Relaxed structures: I4/mmm Pt2Si(101) on Fm-3m Cu(110)

4 cells of Pt2Si(101) on 6 of Cu(110), with [10-1] along [001]; the film is strained by +0.0% and −3.9% in the plane and +2.7% along its normal. The learned potential PET-MAD placed the film on the substrate, for up to three pairs of terminations. DFT then relaxed up to 6 Å on each side of the interface, with the rest of the substrate held and the rest of the film rigid, and the same atoms of each slab alone.

The interface (60 Cu, 32 Pt and 16 Si atoms), relaxed in r2SCAN+rVV10:
108
Lattice="0 7.1388 0 -7.5718 0 0 0 0 38.4" pbc="T T F"
Cu -6.306 1.783 7.122
Cu -3.782 1.783 7.122
Cu -1.258 1.783 7.122
Cu -6.306 5.352 7.122
Cu -3.782 5.352 7.122
Cu -1.258 5.352 7.122
Cu -7.568 3.568 8.257
Cu -5.044 3.568 8.257
Cu -2.52 3.568 8.257
Cu -7.568 7.137 8.257
Cu -5.044 7.137 8.257
Cu -2.52 7.137 8.257
Cu -6.305 1.785 9.555
Cu -3.781 1.785 9.555
Cu -1.257 1.785 9.555
Cu -6.305 5.354 9.555
Cu -3.781 5.354 9.555
Cu -1.257 5.354 9.555
Cu -7.57 0 10.79
Cu -5.046 0 10.79
Cu -2.523 0 10.79
Cu -7.57 3.569 10.79
Cu -5.046 3.569 10.79
Cu -2.523 3.569 10.79
Cu -6.31 1.785 12.028
Cu -3.786 1.785 12.028
Cu -1.262 1.785 12.028
Cu -6.31 5.354 12.028
Cu -3.786 5.354 12.028
Cu -1.262 5.354 12.028
Cu -0.001 0.011 13.303
Cu -5.048 3.573 13.295
Cu -2.524 3.572 13.295
Cu -0.001 3.55 13.31
Cu -5.049 7.129 13.298
Cu -2.523 7.129 13.298
Cu -3.787 1.781 14.515
Cu -6.318 5.349 14.537
Cu -1.255 5.349 14.535
Cu -6.307 1.779 14.576
Cu -1.266 1.779 14.578
Cu -3.786 5.35 14.585
Cu -5.044 0.007 15.801
Cu -2.53 0.007 15.8
Cu -5.047 3.551 15.795
Cu -2.527 3.552 15.794
Cu -0.002 3.574 15.839
Cu -0.001 7.118 15.824
Cu -3.784 1.777 17.006
Cu -6.215 5.342 17.02
Cu -1.359 5.342 17.018
Cu -6.384 1.765 17.138
Cu -1.193 1.765 17.147
Cu -3.79 5.336 17.181
Cu -5.038 0.106 18.289
Cu -2.539 0.091 18.286
Cu -5.06 3.436 18.272
Cu -2.516 3.449 18.271
Cu -0.001 6.819 18.331
Cu -0.002 3.872 18.367
Pt -7.553 1.765 19.753
Pt -5.724 5.358 19.823
Pt -1.821 5.361 19.83
Pt -3.772 1.824 19.863
Si -3.773 6.56 20.545
Si -5.695 2.989 20.659
Si -1.846 2.988 20.651
Si -7.556 6.569 20.759
Pt -5.654 0.652 21.52
Pt -1.887 0.654 21.518
Pt -7.557 4.205 21.546
Pt -3.771 4.243 21.498
Pt -3.77 6.647 23.143
Pt -5.652 3.097 23.171
Pt -1.89 3.095 23.168
Pt -7.557 6.692 23.205
Si -5.644 0.809 24.039
Si -1.898 0.81 24.039
Si -7.558 4.376 24.042
Si -3.77 4.38 24.035
Pt -7.557 2.088 24.909
Pt -3.771 2.088 24.909
Pt -5.664 5.657 24.909
Pt -1.878 5.657 24.909
Pt -5.664 0.96 26.558
Pt -1.878 0.96 26.558
Pt -7.557 4.53 26.558
Pt -3.771 4.53 26.558
Si -7.557 2.206 27.404
Si -3.771 2.206 27.404
Si -5.664 5.776 27.404
Si -1.879 5.776 27.404
Pt -5.664 3.456 28.27
Pt -1.879 3.456 28.27
Pt -7.557 7.026 28.27
Pt -3.772 7.026 28.27
Pt -7.558 2.244 29.866
Pt -3.772 2.244 29.866
Pt -5.665 5.813 29.866
Pt -1.879 5.813 29.866
Si -5.666 3.406 30.829
Si -1.88 3.406 30.829
Si -7.559 6.975 30.829
Si -3.773 6.975 30.829
Pt -5.667 1.063 31.426
Pt -1.881 1.063 31.426
Pt -7.56 4.632 31.426
Pt -3.774 4.632 31.426

The strained slab of I4/mmm Pt2Si(101) alone (32 Pt and 16 Si atoms), relaxed in r2SCAN+rVV10:
48
Lattice="0 7.1388 0 -7.5718 0 0 0 0 25.6" pbc="T T F"
Pt -7.556 1.792 7.064
Pt -3.77 1.792 7.064
Pt -5.663 5.361 7.064
Pt -1.877 5.361 7.064
Si -5.663 3.017 7.689
Si -1.877 3.017 7.689
Si -7.556 6.587 7.689
Si -3.77 6.586 7.689
Pt -5.663 0.626 8.613
Pt -1.877 0.626 8.613
Pt -7.556 4.195 8.613
Pt -3.77 4.195 8.613
Pt -5.663 3.022 10.241
Pt -1.877 3.022 10.241
Pt -7.556 6.591 10.241
Pt -3.77 6.591 10.241
Si -5.663 0.711 11.102
Si -1.877 0.711 11.102
Si -7.556 4.281 11.102
Si -3.77 4.281 11.102
Pt -7.556 1.969 11.976
Pt -3.77 1.969 11.976
Pt -5.663 5.539 11.976
Pt -1.877 5.539 11.976
Pt -5.663 0.842 13.625
Pt -1.877 0.842 13.625
Pt -7.556 4.411 13.625
Pt -3.77 4.411 13.625
Si -7.557 2.087 14.47
Si -3.771 2.087 14.47
Si -5.664 5.657 14.47
Si -1.878 5.657 14.47
Pt -5.664 3.338 15.337
Pt -1.878 3.338 15.337
Pt -7.557 6.907 15.337
Pt -3.771 6.907 15.337
Pt -7.558 2.125 16.933
Pt -3.772 2.125 16.933
Pt -5.665 5.694 16.933
Pt -1.879 5.694 16.933
Si -5.665 3.287 17.896
Si -1.879 3.287 17.896
Si -7.558 6.856 17.896
Si -3.772 6.856 17.896
Pt -5.666 0.944 18.493
Pt -1.88 0.944 18.493
Pt -7.559 4.513 18.493
Pt -3.773 4.513 18.493
